Relaxed structures from a DFT study of atomic Cl adsorbed on Si(100)-(2×1), with one Br on each dimer atom

They can include metastable forms and reference structures, such as a clean host or a free molecule. Learned potentials proposed many of the starting structures, and made any amorphous part.

A slab (Br8ClH16Si56, net moment 1 μB), relaxed in r2SCAN+rVV10 with the first 32 atoms held:
81
Lattice="10.8715 0 0 0 10.8715 0 0 0 28" pbc="T T F"
H 0.806 0.806 5.004
H 6.24 0.804 5
H 1.912 1.912 5.004
H 7.349 1.914 5
H 3.524 3.524 5.004
H 8.958 3.522 5
H 4.63 4.63 5.004
H 10.067 4.632 5
H 0.804 6.24 5
H 6.242 6.242 5.004
H 1.914 7.349 5
H 7.348 7.348 5.004
H 3.522 8.958 5
H 8.959 8.959 5.004
H 4.632 10.067 5
H 10.066 10.066 5.004
Si 0 0 5.927
Si 5.436 0 5.927
Si 2.718 2.718 5.927
Si 8.154 2.718 5.927
Si 0 5.436 5.927
Si 5.436 5.436 5.927
Si 2.718 8.154 5.927
Si 8.154 8.154 5.927
Si 4.077 1.359 7.286
Si 9.513 1.359 7.286
Si 1.359 4.077 7.286
Si 6.795 4.077 7.286
Si 4.077 6.795 7.286
Si 9.513 6.795 7.286
Si 1.359 9.513 7.286
Si 6.795 9.513 7.286
Si 8.134 0.018 8.64
Si 10.854 2.738 8.639
Si 2.696 5.459 8.636
Si 0.028 8.13 8.643
Si 5.413 8.176 8.636
Si 2.743 10.844 8.643
Si 5.458 2.701 8.651
Si 8.172 5.413 8.651
Si 1.359 1.352 9.917
Si 4.06 4.089 9.939
Si 6.785 6.813 9.938
Si 9.521 9.514 9.918
Si 6.789 1.347 10.075
Si 9.526 4.082 10.075
Si 1.375 6.794 10.074
Si 4.079 9.496 10.073
Si 2.716 2.703 11.246
Si 5.458 5.415 11.244
Si 8.17 8.157 11.246
Si 0.01 10.864 11.244
Si 8.16 2.712 11.442
Si 0.028 5.437 11.471
Si 2.729 8.144 11.479
Si 5.435 10.844 11.471
Si 9.575 1.295 12.695
Si 4.01 1.393 12.712
Si 1.438 4.003 12.728
Si 6.745 4.127 12.705
Si 9.478 6.861 12.712
Si 6.869 9.435 12.728
Si 1.297 9.576 12.753
Si 3.907 6.968 13.235
Si 2.197 0.532 13.949
Si 0.482 2.22 13.917
Si 4.982 3.159 13.907
Si 7.713 5.889 13.909
Si 10.341 8.674 13.947
Si 8.653 10.389 13.918
Si 3.253 4.811 13.999
Si 6.062 7.619 13.999
Cl 2.856 8.024 14.766
Br 8.184 0.093 16.006
Br 5.593 2.614 15.966
Br 10.781 2.699 16.003
Br 8.255 5.284 15.97
Br 2.689 0.214 16.093
Br 10.666 8.18 16.089
Br 2.757 4.975 16.163
Br 5.904 8.123 16.162

A slab (Br8ClH16Si56, net moment 1 μB), relaxed in r2SCAN+rVV10 with the first 32 atoms held:
81
Lattice="10.8715 0 0 0 10.8715 0 0 0 28" pbc="T T F"
H 0.806 0.806 5.004
H 6.24 0.804 5
H 1.912 1.912 5.004
H 7.349 1.914 5
H 3.524 3.524 5.004
H 8.958 3.522 5
H 4.63 4.63 5.004
H 10.067 4.632 5
H 0.804 6.24 5
H 6.242 6.242 5.004
H 1.914 7.349 5
H 7.348 7.348 5.004
H 3.522 8.958 5
H 8.959 8.959 5.004
H 4.632 10.067 5
H 10.066 10.066 5.004
Si 0 0 5.927
Si 5.436 0 5.927
Si 2.718 2.718 5.927
Si 8.154 2.718 5.927
Si 0 5.436 5.927
Si 5.436 5.436 5.927
Si 2.718 8.154 5.927
Si 8.154 8.154 5.927
Si 4.077 1.359 7.286
Si 9.513 1.359 7.286
Si 1.359 4.077 7.286
Si 6.795 4.077 7.286
Si 4.077 6.795 7.286
Si 9.513 6.795 7.286
Si 1.359 9.513 7.286
Si 6.795 9.513 7.286
Si 5.461 2.694 8.648
Si 10.848 2.732 8.644
Si 8.178 5.41 8.641
Si 2.693 5.457 8.638
Si 0.019 8.136 8.645
Si 5.418 8.176 8.632
Si 2.74 10.86 8.641
Si 8.132 0.022 8.651
Si 1.358 1.359 9.934
Si 4.073 4.078 9.915
Si 6.805 6.806 9.909
Si 9.515 9.515 9.936
Si 6.798 1.361 10.095
Si 9.488 4.046 10.078
Si 1.356 6.79 10.073
Si 4.101 9.531 10.056
Si 5.428 5.458 11.21
Si 10.868 0.006 11.266
Si 2.725 2.722 11.251
Si 8.152 8.153 11.255
Si 10.855 5.407 11.443
Si 2.727 8.187 11.424
Si 8.13 2.711 11.528
Si 5.455 10.862 11.494
Si 3.979 1.392 12.719
Si 1.405 4 12.714
Si 6.657 4.183 12.727
Si 4.183 6.807 12.657
Si 9.431 6.803 12.697
Si 1.307 9.555 12.711
Si 9.58 1.276 12.786
Si 6.912 9.467 12.775
Si 3.092 5.154 13.848
Si 7.623 5.932 13.946
Si 5.964 7.678 13.944
Si 10.418 8.545 13.888
Si 2.197 0.468 13.952
Si 0.52 2.211 13.965
Si 8.78 10.279 14.003
Si 5.162 2.897 14.062
Br 6.826 1.667 14.958
Br 2.594 6.001 15.818
Cl 4.205 3.158 15.897
Br 8.005 5.305 16.044
Br 10.796 7.877 15.97
Br 5.523 8.257 16.042
Br 2.676 10.72 16.031
Br 0.07 2.824 16.053
Br 8.723 10.496 16.241
